Relaxed structures: amorphous Tm0.7Ta0.3O1.8 on GaN

The learned potential PET-MAD made the insulator by melting and quenching. DFT then relaxed each cell, the stacks only partly.

A periodic stack with two interfaces, and hydrogen caps where the channel is cut (Ga120H18N120O74Ta11Tm25), relaxed in r2SCAN:
368
Lattice="9.5674 5.5237 0 -9.5674 5.5237 0 0 0 44.8565" pbc="T T T"
Ga 0.023 0.023 0.005
Ga 4.778 2.764 0.03
Ga -6.4 5.534 0.042
Ga 6.396 5.522 0.026
Ga -4.808 2.781 0.064
Ga -3.204 5.527 0.093
Ga -0.021 5.552 0.052
Ga -1.573 2.775 0.173
N 3.168 1.874 0.623
N 1.591 4.622 0.635
N 4.772 4.617 0.582
N 7.976 4.624 0.634
N 3.165 7.382 0.603
N 0.012 1.848 0.693
N -4.803 4.607 0.667
N -1.615 4.622 0.696
N -3.201 7.386 0.66
N -0.008 7.385 0.681
N 6.348 7.362 0.673
N 1.604 10.119 0.654
Ga 0.013 1.838 2.614
Ga 3.181 1.849 2.581
Ga -4.789 4.604 2.614
Ga -1.594 4.612 2.629
Ga 1.596 4.602 2.577
Ga 4.778 4.607 2.574
Ga 7.978 4.605 2.585
Ga -3.187 7.374 2.602
Ga 0.003 7.372 2.597
Ga 3.176 7.366 2.57
Ga 6.37 7.361 2.618
Ga 1.595 10.119 2.587
N 0 0 3.237
N -4.784 2.762 3.237
N -1.595 2.762 3.237
N 1.595 2.762 3.237
N 4.784 2.762 3.237
N -6.378 5.524 3.237
N -3.189 5.524 3.237
N 0 5.524 3.237
N 3.189 5.524 3.237
N 6.378 5.524 3.237
N -1.595 8.286 3.237
N 1.595 8.286 3.237
Ga 0 0 5.194
Ga -4.784 2.762 5.194
Ga -1.595 2.762 5.194
Ga 1.595 2.762 5.194
Ga 4.784 2.762 5.194
Ga -6.378 5.524 5.194
Ga -3.189 5.524 5.194
Ga 0 5.524 5.194
Ga 3.189 5.524 5.194
Ga 6.378 5.524 5.194
Ga -1.595 8.286 5.194
Ga 1.595 8.286 5.194
N -3.189 1.841 5.835
N 0 1.841 5.835
N 3.189 1.841 5.835
N -7.973 4.603 5.835
N -4.784 4.603 5.835
N -1.595 4.603 5.835
N 1.595 4.603 5.835
N 4.784 4.603 5.835
N 7.973 4.603 5.835
N -3.189 7.365 5.835
N 0 7.365 5.835
N 3.189 7.365 5.835
Ga -3.189 1.841 7.791
Ga 0 1.841 7.791
Ga 3.189 1.841 7.791
Ga -7.973 4.603 7.791
Ga -4.784 4.603 7.791
Ga -1.595 4.603 7.791
Ga 1.595 4.603 7.791
Ga 4.784 4.603 7.791
Ga 7.973 4.603 7.791
Ga -3.189 7.365 7.791
Ga 0 7.365 7.791
Ga 3.189 7.365 7.791
N 0 0 8.432
N -4.784 2.762 8.432
N -1.595 2.762 8.432
N 1.595 2.762 8.432
N 4.784 2.762 8.432
N -6.378 5.524 8.432
N -3.189 5.524 8.432
N 0 5.524 8.432
N 3.189 5.524 8.432
N 6.378 5.524 8.432
N -1.595 8.286 8.432
N 1.595 8.286 8.432
Ga 0 0 10.389
Ga -4.784 2.762 10.389
Ga -1.595 2.762 10.389
Ga 1.595 2.762 10.389
Ga 4.784 2.762 10.389
Ga -6.378 5.524 10.389
Ga -3.189 5.524 10.389
Ga 0 5.524 10.389
Ga 3.189 5.524 10.389
Ga 6.378 5.524 10.389
Ga -1.595 8.286 10.389
Ga 1.595 8.286 10.389
N -3.189 1.841 11.029
N 0 1.841 11.029
N 3.189 1.841 11.029
N -7.973 4.603 11.029
N -4.784 4.603 11.029
N -1.595 4.603 11.029
N 1.595 4.603 11.029
N 4.784 4.603 11.029
N 7.973 4.603 11.029
N -3.189 7.365 11.029
N 0 7.365 11.029
N 3.189 7.365 11.029
H -3.189 1.841 12.049
H 0 1.841 12.049
H 3.189 1.841 12.049
H -7.973 4.603 12.049
H -1.595 4.603 12.049
H 4.784 4.603 12.049
H -3.189 7.365 12.049
H 0 7.365 12.049
H 3.189 7.365 12.049
H -3.189 1.841 16.009
H 0 1.841 16.009
H 3.189 1.841 16.009
H -7.973 4.603 16.009
H -1.595 4.603 16.009
H 4.784 4.603 16.009
H -3.189 7.365 16.009
H 0 7.365 16.009
H 3.189 7.365 16.009
N -3.189 1.841 17.029
N 0 1.841 17.029
N 3.189 1.841 17.029
N -7.973 4.603 17.029
N -4.784 4.603 17.029
N -1.595 4.603 17.029
N 1.595 4.603 17.029
N 4.784 4.603 17.029
N 7.973 4.603 17.029
N -3.189 7.365 17.029
N 0 7.365 17.029
N 3.189 7.365 17.029
Ga 0 0 17.669
Ga -4.784 2.762 17.669
Ga -1.595 2.762 17.669
Ga 1.595 2.762 17.669
Ga 4.784 2.762 17.669
Ga -6.378 5.524 17.669
Ga -3.189 5.524 17.669
Ga 0 5.524 17.669
Ga 3.189 5.524 17.669
Ga 6.378 5.524 17.669
Ga -1.595 8.286 17.669
Ga 1.595 8.286 17.669
N 0 0 19.626
N -4.784 2.762 19.626
N -1.595 2.762 19.626
N 1.595 2.762 19.626
N 4.784 2.762 19.626
N -6.378 5.524 19.626
N -3.189 5.524 19.626
N 0 5.524 19.626
N 3.189 5.524 19.626
N 6.378 5.524 19.626
N -1.595 8.286 19.626
N 1.595 8.286 19.626
Ga -3.189 1.841 20.266
Ga 0 1.841 20.266
Ga 3.189 1.841 20.266
Ga -7.973 4.603 20.266
Ga -4.784 4.603 20.266
Ga -1.595 4.603 20.266
Ga 1.595 4.603 20.266
Ga 4.784 4.603 20.266
Ga 7.973 4.603 20.266
Ga -3.189 7.365 20.266
Ga 0 7.365 20.266
Ga 3.189 7.365 20.266
N -3.189 1.841 22.223
N 0 1.841 22.223
N 3.189 1.841 22.223
N -7.973 4.603 22.223
N -4.784 4.603 22.223
N -1.595 4.603 22.223
N 1.595 4.603 22.223
N 4.784 4.603 22.223
N 7.973 4.603 22.223
N -3.189 7.365 22.223
N 0 7.365 22.223
N 3.189 7.365 22.223
Ga 0 0 22.863
Ga -4.784 2.762 22.863
Ga -1.595 2.762 22.863
Ga 1.595 2.762 22.863
Ga 4.784 2.762 22.863
Ga -6.378 5.524 22.863
Ga -3.189 5.524 22.863
Ga 0 5.524 22.863
Ga 3.189 5.524 22.863
Ga 6.378 5.524 22.863
Ga -1.595 8.286 22.863
Ga 1.595 8.286 22.863
N 0 0 24.82
N -4.784 2.762 24.82
N -1.595 2.762 24.82
N 1.595 2.762 24.82
N 4.784 2.762 24.82
N -6.378 5.524 24.82
N -3.189 5.524 24.82
N 0 5.524 24.82
N 3.189 5.524 24.82
N 6.378 5.524 24.82
N -1.595 8.286 24.82
N 1.595 8.286 24.82
Ga 7.968 4.62 25.433
Ga -3.192 7.367 25.424
Ga -0.002 1.839 25.458
Ga 3.191 1.842 25.453
Ga -7.974 4.606 25.477
Ga -4.774 4.593 25.469
Ga -1.584 4.604 25.457
Ga 1.594 4.611 25.482
Ga 4.789 4.601 25.499
Ga 3.194 7.349 25.463
Ga -0.003 7.358 25.457
Ga 6.378 7.361 25.464
N 7.964 4.657 27.348
N -3.166 7.362 27.338
N -0.004 1.826 27.398
N -4.732 4.573 27.436
N -1.552 4.601 27.397
N 1.59 4.603 27.433
N -6.369 7.347 27.395
N 3.196 7.292 27.394
N -0.019 7.363 27.409
N 6.379 7.352 27.393
N -7.958 4.597 27.464
N 4.816 4.564 27.478
Ga -1.612 8.353 27.921
Ga 1.591 2.737 28.006
Ga -1.605 2.752 28.012
Ga -6.323 5.513 28.004
Ga -3.118 5.539 27.982
Ga 1.614 8.223 27.99
Ga 0.011 5.538 28.104
Ga 3.206 5.457 28.135
Ga 6.39 5.54 28.095
Ga 9.534 5.53 28.052
Ga -4.736 8.219 28.054
Ga 4.774 8.222 28.071
O -1.778 8.656 29.721
O 1.528 2.727 29.838
O -1.645 2.842 29.836
O -2.951 5.873 29.82
O 4.722 7.841 29.844
O 1.703 8.131 29.814
O -6.128 5.344 29.896
O -4.828 7.785 29.852
O -0.137 10.896 29.905
O 3.207 5.166 29.978
O -0.095 5.602 29.991
O 6.603 5.667 29.961
Tm 1.583 9.948 30.77
Tm -0.06 3.661 30.913
Ta -4.553 5.914 30.932
Tm 3.248 3.243 30.975
Tm -1.339 7.088 30.968
Ta 7.843 4.73 31.114
Tm 3.09 7.015 31.128
Tm -3.222 2.192 31.183
O -4.276 4.233 31.721
O -0.22 8.945 31.896
O -2.888 9.22 32.11
O 7.979 6.319 32.224
O -5.5 6.901 32.223
O 2.51 8.989 32.339
O -2.809 6.399 32.408
O -1.629 3.759 32.519
O 1.114 2.824 32.603
O 4.738 7.152 32.653
O 2.055 6.343 32.91
O 3.635 3.8 33.021
Tm -5.269 3.561 33.53
Tm 0.936 8.003 33.579
Tm -4.048 8.164 33.598
Tm -0.722 2.011 33.83
Ta -2.092 5.109 33.83
Ta 2.407 2.692 34.147
O -0.674 6.288 34.243
Tm 3.663 5.64 34.295
O -3.846 5.027 34.558
O 1.143 1.235 34.667
O 5.452 4.537 34.787
O 2.478 8.999 34.908
O -5.68 7.319 34.971
O -1.607 3.654 35.099
O 2.103 4.105 35.169
O -0.22 9.075 35.228
O -2.87 7.53 35.298
O 4.992 7.996 35.335
O 8.017 6.394 35.46
Tm 7.302 4.407 35.723
Tm -8.322 5.033 35.854
O 2.626 6.635 36.088
Tm -4.41 6.279 36.37
Tm -1.004 7.255 36.358
Tm -2.708 2.33 36.453
Ta 3.436 8.282 36.522
O -6.086 4.796 36.842
O -1.89 8.874 37.477
O 0.1 5.78 37.635
O -2.409 6.156 37.746
O -8.964 5.435 37.835
O 4.768 7.302 37.767
O 2.263 8.385 38.051
O -0.426 3.06 38.156
O -2.957 3.743 38.193
O 2.835 4.177 38.153
O -5.172 7.122 38.187
Tm 2.081 6.156 38.302
O 7.357 6.676 38.365
Ta -1.211 4.747 38.561
Ta -0.332 1.187 38.845
Tm -6.805 4.993 39.031
Tm -2.838 7.937 39.11
Ta 3.351 2.831 39.249
Ta -3.906 2.422 39.334
O 1.606 1.734 39.385
O -5.243 3.589 39.903
O 5.112 3.593 39.863
O -0.661 5.028 40.296
O 2.105 6.406 40.43
O -1.184 8.043 40.408
O -0.452 0.53 40.567
O -6.022 6.471 40.645
O -2.496 2.765 40.666
O -3.426 6.462 40.702
O 5.119 6.646 40.752
O 1.788 9.799 40.764
O 2.868 3.581 40.96
Tm 2.959 8.035 41.49
Tm 1.533 1.087 41.731
Tm 4.664 4.637 41.684
Tm -0.133 9.407 41.73
Tm 1.361 4.818 41.809
Tm -1.582 6.477 41.842
Ta -4.744 6.538 42.063
Ta -3.124 1.949 42.258
O 3.121 5.575 42.935
O -4.71 8.243 42.929
O -4.683 2.75 42.99
O 1.396 2.839 42.978
O 6.324 5.659 42.959
O -1.522 8.275 43.048
O 1.455 8.284 42.959
O -9.337 5.541 43.073
O -0.137 5.536 43.106
O -3.352 5.646 43.102
O -6.236 5.72 43.053
O -1.746 2.658 43.214
Ga 1.547 2.792 44.794
Ga 3.154 5.551 44.792
Ga 1.543 8.293 44.782
Ga -1.586 8.295 44.851

A periodic stack with two interfaces, and hydrogen caps where the channel is cut (Ga120H18N120O74Ta11Tm25), relaxed in r2SCAN:
368
Lattice="9.5674 5.5237 0 -9.5674 5.5237 0 0 0 44.6813" pbc="T T T"
Ga 4.779 2.802 0.043
Ga -6.354 5.463 0.025
Ga 3.115 5.529 0.043
Ga 6.421 5.509 0.031
Ga 4.77 8.196 0.047
Ga 0.014 11.031 -0.002
Ga 1.568 2.747 0.108
Ga -1.588 8.278 0.362
N -4.755 4.562 0.616
N -1.602 4.582 0.604
N 4.773 4.632 0.637
N -3.207 7.349 0.611
N 1.6 10.096 0.616
N -0.007 1.813 0.671
N 1.541 4.586 0.668
N -6.37 7.346 0.652
N -0.013 7.32 0.659
N 6.408 7.328 0.688
N 3.154 7.352 0.702
N -1.574 10.112 0.711
Ga -3.182 1.843 2.604
Ga -0.009 1.841 2.603
Ga -4.776 4.595 2.572
Ga -1.593 4.599 2.554
Ga 1.584 4.605 2.602
Ga 4.78 4.615 2.591
Ga -3.209 7.347 2.617
Ga 0.02 7.345 2.623
Ga -6.381 7.36 2.602
Ga 3.187 7.366 2.612
Ga 1.596 10.121 2.577
Ga 7.975 4.622 2.652
N 0 0 3.237
N -4.784 2.762 3.237
N -1.595 2.762 3.237
N 1.595 2.762 3.237
N 4.784 2.762 3.237
N -6.378 5.524 3.237
N -3.189 5.524 3.237
N 0 5.524 3.237
N 3.189 5.524 3.237
N 6.378 5.524 3.237
N -1.595 8.286 3.237
N 1.595 8.286 3.237
Ga 0 0 5.194
Ga -4.784 2.762 5.194
Ga -1.595 2.762 5.194
Ga 1.595 2.762 5.194
Ga 4.784 2.762 5.194
Ga -6.378 5.524 5.194
Ga -3.189 5.524 5.194
Ga 0 5.524 5.194
Ga 3.189 5.524 5.194
Ga 6.378 5.524 5.194
Ga -1.595 8.286 5.194
Ga 1.595 8.286 5.194
N -3.189 1.841 5.835
N 0 1.841 5.835
N 3.189 1.841 5.835
N -7.973 4.603 5.835
N -4.784 4.603 5.835
N -1.595 4.603 5.835
N 1.595 4.603 5.835
N 4.784 4.603 5.835
N 7.973 4.603 5.835
N -3.189 7.365 5.835
N 0 7.365 5.835
N 3.189 7.365 5.835
Ga -3.189 1.841 7.792
Ga 0 1.841 7.792
Ga 3.189 1.841 7.792
Ga -7.973 4.603 7.792
Ga -4.784 4.603 7.792
Ga -1.595 4.603 7.792
Ga 1.595 4.603 7.792
Ga 4.784 4.603 7.792
Ga 7.973 4.603 7.792
Ga -3.189 7.365 7.792
Ga 0 7.365 7.792
Ga 3.189 7.365 7.792
N 0 0 8.432
N -4.784 2.762 8.432
N -1.595 2.762 8.432
N 1.595 2.762 8.432
N 4.784 2.762 8.432
N -6.378 5.524 8.432
N -3.189 5.524 8.432
N 0 5.524 8.432
N 3.189 5.524 8.432
N 6.378 5.524 8.432
N -1.595 8.286 8.432
N 1.595 8.286 8.432
Ga 0 0 10.389
Ga -4.784 2.762 10.389
Ga -1.595 2.762 10.389
Ga 1.595 2.762 10.389
Ga 4.784 2.762 10.389
Ga -6.378 5.524 10.389
Ga -3.189 5.524 10.389
Ga 0 5.524 10.389
Ga 3.189 5.524 10.389
Ga 6.378 5.524 10.389
Ga -1.595 8.286 10.389
Ga 1.595 8.286 10.389
N -3.189 1.841 11.029
N 0 1.841 11.029
N 3.189 1.841 11.029
N -7.973 4.603 11.029
N -4.784 4.603 11.029
N -1.595 4.603 11.029
N 1.595 4.603 11.029
N 4.784 4.603 11.029
N 7.973 4.603 11.029
N -3.189 7.365 11.029
N 0 7.365 11.029
N 3.189 7.365 11.029
H -3.189 1.841 12.049
H 0 1.841 12.049
H 3.189 1.841 12.049
H -7.973 4.603 12.049
H -1.595 4.603 12.049
H 4.784 4.603 12.049
H -3.189 7.365 12.049
H 0 7.365 12.049
H 3.189 7.365 12.049
H -3.189 1.841 16.009
H 0 1.841 16.009
H 3.189 1.841 16.009
H -7.973 4.603 16.009
H -1.595 4.603 16.009
H 4.784 4.603 16.009
H -3.189 7.365 16.009
H 0 7.365 16.009
H 3.189 7.365 16.009
N -3.189 1.841 17.029
N 0 1.841 17.029
N 3.189 1.841 17.029
N -7.973 4.603 17.029
N -4.784 4.603 17.029
N -1.595 4.603 17.029
N 1.595 4.603 17.029
N 4.784 4.603 17.029
N 7.973 4.603 17.029
N -3.189 7.365 17.029
N 0 7.365 17.029
N 3.189 7.365 17.029
Ga 0 0 17.669
Ga -4.784 2.762 17.669
Ga -1.595 2.762 17.669
Ga 1.595 2.762 17.669
Ga 4.784 2.762 17.669
Ga -6.378 5.524 17.669
Ga -3.189 5.524 17.669
Ga 0 5.524 17.669
Ga 3.189 5.524 17.669
Ga 6.378 5.524 17.669
Ga -1.595 8.286 17.669
Ga 1.595 8.286 17.669
N 0 0 19.626
N -4.784 2.762 19.626
N -1.595 2.762 19.626
N 1.595 2.762 19.626
N 4.784 2.762 19.626
N -6.378 5.524 19.626
N -3.189 5.524 19.626
N 0 5.524 19.626
N 3.189 5.524 19.626
N 6.378 5.524 19.626
N -1.595 8.286 19.626
N 1.595 8.286 19.626
Ga -3.189 1.841 20.266
Ga 0 1.841 20.266
Ga 3.189 1.841 20.266
Ga -7.973 4.603 20.266
Ga -4.784 4.603 20.266
Ga -1.595 4.603 20.266
Ga 1.595 4.603 20.266
Ga 4.784 4.603 20.266
Ga 7.973 4.603 20.266
Ga -3.189 7.365 20.266
Ga 0 7.365 20.266
Ga 3.189 7.365 20.266
N -3.189 1.841 22.223
N 0 1.841 22.223
N 3.189 1.841 22.223
N -7.973 4.603 22.223
N -4.784 4.603 22.223
N -1.595 4.603 22.223
N 1.595 4.603 22.223
N 4.784 4.603 22.223
N 7.973 4.603 22.223
N -3.189 7.365 22.223
N 0 7.365 22.223
N 3.189 7.365 22.223
Ga 0 0 22.863
Ga -4.784 2.762 22.863
Ga -1.595 2.762 22.863
Ga 1.595 2.762 22.863
Ga 4.784 2.762 22.863
Ga -6.378 5.524 22.863
Ga -3.189 5.524 22.863
Ga 0 5.524 22.863
Ga 3.189 5.524 22.863
Ga 6.378 5.524 22.863
Ga -1.595 8.286 22.863
Ga 1.595 8.286 22.863
N 0 0 24.82
N -4.784 2.762 24.82
N -1.595 2.762 24.82
N 1.595 2.762 24.82
N 4.784 2.762 24.82
N -6.378 5.524 24.82
N -3.189 5.524 24.82
N 0 5.524 24.82
N 3.189 5.524 24.82
N 6.378 5.524 24.82
N -1.595 8.286 24.82
N 1.595 8.286 24.82
Ga -3.193 1.847 25.434
Ga -1.606 4.608 25.449
Ga 1.597 4.596 25.446
Ga 4.78 4.608 25.449
Ga -3.183 7.359 25.448
Ga 0.005 1.84 25.469
Ga -7.968 4.604 25.506
Ga -4.786 4.628 25.499
Ga 7.978 4.62 25.456
Ga -6.383 7.354 25.476
Ga 0.015 7.367 25.461
Ga 3.186 7.371 25.471
N -3.197 1.877 27.354
N 0.006 1.857 27.425
N -1.624 4.615 27.386
N 1.592 4.593 27.366
N 4.772 4.624 27.38
N 7.982 4.67 27.393
N -6.381 7.357 27.413
N -3.146 7.376 27.38
N 0.043 7.363 27.407
N 3.204 7.402 27.417
N -7.969 4.612 27.46
N -4.777 4.69 27.467
Ga -4.764 8.286 27.946
Ga -4.771 2.822 27.992
Ga -1.601 2.766 27.959
Ga 1.606 2.776 28.049
Ga -0.001 5.504 27.955
Ga 3.174 5.55 28.026
Ga 6.359 5.552 27.985
Ga -1.554 8.331 27.952
Ga 0.008 0.028 28.102
Ga -3.161 5.578 28.118
Ga 1.619 8.296 28.122
Ga -6.393 5.553 28.204
O -4.634 8.258 29.749
O -1.43 8.532 29.737
O -1.759 2.832 29.838
O -4.665 3.017 29.821
O -0.12 5.228 29.785
O 2.886 5.467 29.809
O 6.173 5.883 29.777
O 1.732 2.602 29.893
O 0.172 0.105 29.962
O -2.823 5.758 30.021
O 1.637 8.23 29.994
O -6.562 5.483 30.053
Tm 3.495 3.747 30.926
Ta -1.583 4.465 30.881
Ta 6.045 7.351 30.932
Tm -2.985 7.863 30.985
Tm 1.306 6.268 31.119
Tm 0 9.237 31.137
Ta 1.497 1.081 31.156
Tm -6.182 3.699 31.383
O 4.484 7.213 31.928
O -2.883 3.451 31.965
O -0.538 7.111 32.046
O 2.949 1.955 32.137
O -8.035 4.902 32.183
O 5.217 3.882 32.292
O -0.445 4.349 32.317
O 0.309 1.8 32.437
O 2.376 4.93 32.413
O 6.96 6.35 32.366
O -1.757 9.275 32.385
O 2.06 7.886 32.617
O -3.093 6.796 32.855
Ta 6.521 4.737 33.41
O -5.655 4.634 33.503
Tm -1.646 2.485 33.635
Tm 1.466 3.352 33.606
Tm 3.341 6.446 33.601
Tm -5.095 6.747 33.719
Ta -1.418 7.388 33.745
Tm 1.865 9.456 34.195
O -0.123 8.682 34.534
O 5.002 5.342 34.649
O 3.134 2.596 34.723
O -2.751 8.737 34.699
O -3.354 2.834 34.845
O 7.633 5.847 34.77
O -1.055 6.011 34.87
O -0.143 3.232 35.004
O 2.114 5.355 35.109
O 3.036 7.842 35.306
O -4.158 6.206 35.555
Tm -4.802 4.219 35.685
Tm 3.765 4.043 36.014
O -6.916 4.886 35.981
Tm 6.095 6.686 36.125
Tm -1.283 9.718 36.111
Tm -0.179 4.769 36.43
Ta 2.341 6.656 36.703
O 0.507 6.859 37.093
O 4.207 6.099 37.191
O 0.394 10.274 37.262
O -3.83 2.875 37.487
O 2.013 4.699 37.469
Tm -3.626 6.936 37.498
O -2.148 5.286 37.617
O 7.286 5.648 37.642
O -1.812 8.409 37.705
O 4.728 3.222 37.76
Ta -7.117 5.439 37.829
O 1.746 1.634 37.999
O -5.229 5.482 37.981
O -1.06 2.872 38.104
O 2.581 7.963 38.134
Tm -0.339 0.846 38.585
Ta -2.57 3.813 38.637
Tm 0.415 8.468 38.657
Tm 6.454 4.051 39.047
Tm 2.983 3.744 39.125
Tm 4.432 7.346 39.051
O -7.941 4.688 39.352
O -4.127 3.634 39.851
O 4.615 5.027 39.891
O -3.111 7.514 39.869
O 8.195 4.797 40.244
O 3.139 1.997 40.42
O -1.716 4.442 40.425
O 0.128 7.198 40.489
O -0.285 1.683 40.616
O 1.611 4.734 40.618
O 6.44 6.945 40.833
O 3.145 7.123 40.8
Tm -1.884 6.49 41.114
Tm 0.055 3.59 41.517
Ta 8.074 6.086 41.607
Ta 1.577 6.529 41.609
Tm -3.417 3.505 41.801
Tm 4.742 5.862 41.873
Ta -6.372 7.362 42.193
O -3.07 5.513 42.744
O -0.028 5.489 42.732
O -1.577 2.619 42.813
O 1.61 2.631 42.905
O 4.608 2.871 42.87
O 6.602 5.327 42.895
O 2.889 5.513 42.921
O 9.33 5.508 42.903
O -6.252 5.632 42.864
O 1.401 7.904 42.908
O 4.856 7.845 42.967
Ga -3.182 5.495 44.567
Ga -0.027 5.497 44.588
Ga -1.596 2.717 44.663
Ga 1.594 8.252 44.656
